Relaxed structures from a DFT study of Ruddlesden-Popper Sr3Ti2O7 with 4 Ca for Sr in 2 formula units; lowest arrangement found, stress-free

They can include metastable forms, forms that only their symmetry keeps from distorting, and reference structures, such as a clean host or a free molecule. Many lattices were held, and may come from another functional. Learned potentials proposed many of the starting structures, and made any amorphous part.

A crystal, started in the Ruddlesden–Popper n = 2 structure (Ca2SrTi2O7), loosely relaxed in PBEsol with the lattice free:
{"group": "C2/c", "cell": {"a": 19.319, "b": 5.5, "c": 5.452, "beta": 90.46}, "sites": [["Ca", "8f", 0.1862, 0.2683, 0.2292], ["O", "4e", 0, 0.2056, 0.75], ["O", "8f", 0.0916, 0.4852, 0.0165], ["O", "8f", 0.1119, 0.0188, 0.4815], ["O", "8f", 0.2, 0.3097, 0.7685], ["Sr", "4e", 0, 0.2521, 0.25], ["Ti", "8f", 0.1027, 0.2497, 0.7405]]}

A crystal, started in the Ruddlesden–Popper n = 2 structure (Ca2SrTi2O7), loosely relaxed in PBEsol with the lattice free:
{"group": "C222_1", "cell": {"a": 5.508, "b": 19.264, "c": 5.448}, "sites": [["Ca", "8c", 0.23, 0.3141, 0.4876], ["O", "4a", 0.206, 0, 0.5], ["O", "4b", 0, 0.11, 0.75], ["O", "4b", 0, 0.1138, 0.25], ["O", "4b", 0, 0.4057, 0.75], ["O", "4b", 0, 0.4098, 0.25], ["O", "8c", 0.1923, 0.2994, 0.0207], ["Sr", "4a", 0.2469, 0.5, 0.5], ["Ti", "8c", 0.2485, 0.103, 0.4999]]}

A crystal, started in the Ruddlesden–Popper n = 2 structure (Ca2SrTi2O7), relaxed in PBEsol with the lattice free:
{"group": "Cmc2_1", "cell": {"a": 19.277, "b": 5.504, "c": 5.458}, "sites": [["Ca", "8b", 0.1864, 0.2321, 0.479], ["O", "4a", 0, 0.2957, 0.0076], ["O", "8b", 0.0914, 0.0128, 0.2707], ["O", "8b", 0.1124, 0.4821, 0.7379], ["O", "8b", 0.2002, 0.1893, 0.0249], ["Sr", "4a", 0, 0.2474, 0.5089], ["Ti", "8b", 0.1028, 0.2503, 0.9947]]}

A crystal, started in the Ruddlesden–Popper n = 2 structure (Ca2SrTi2O7), relaxed in r2SCAN+rVV10 with the lattice free:
{"group": "Cmc2_1", "cell": {"a": 19.361, "b": 5.507, "c": 5.449}, "sites": [["Ca", "8b", 0.1861, 0.2319, 0.4897], ["O", "4a", 0, 0.2917, 0.0054], ["O", "8b", 0.0923, 0.0075, 0.2629], ["O", "8b", 0.1113, 0.4895, 0.7437], ["O", "8b", 0.2002, 0.1941, 0.0151], ["Sr", "4a", 0, 0.2474, 0.5059], ["Ti", "8b", 0.1028, 0.2508, 0.9984]]}

A crystal, started in the Ruddlesden–Popper n = 2 structure (Ca2SrTi2O7), relaxed in LDA with the lattice free:
{"group": "Cmc2_1", "cell": {"a": 19.072, "b": 5.455, "c": 5.399}, "sites": [["Ca", "8b", 0.1864, 0.232, 0.4796], ["O", "4a", 0, 0.297, 0.0072], ["O", "8b", 0.0912, 0.0127, 0.2694], ["O", "8b", 0.1128, 0.4821, 0.7365], ["O", "8b", 0.2006, 0.1874, 0.0253], ["Sr", "4a", 0, 0.247, 0.51], ["Ti", "8b", 0.1029, 0.2505, 0.996]]}
